Relaxed surfaces of TaSb2C2Zr2 (R-3m)

Miller indices refer to the conventional cell with roughly a = 3.4 Å, c = 35.8 Å. A slab's termination, or an adsorbate's site, needn't be the most stable one. Unless it was free, the lattice is the bulk crystal's, which may come from another functional.

A (0001) slab (2 C, 2 Sb, 1 Ta and 2 Zr atoms), relaxed in r2SCAN:
7
Lattice="3.3006 0 0 -1.6503 2.8584 0 0 0 24.9017" pbc="T T F"
Sb 0 0 7.503
Zr 0 1.906 9.966
C 1.65 0.953 11.184
Ta 0 0 12.451
C 0 1.906 13.717
Zr 1.65 0.953 14.935
Sb 0 0 17.398
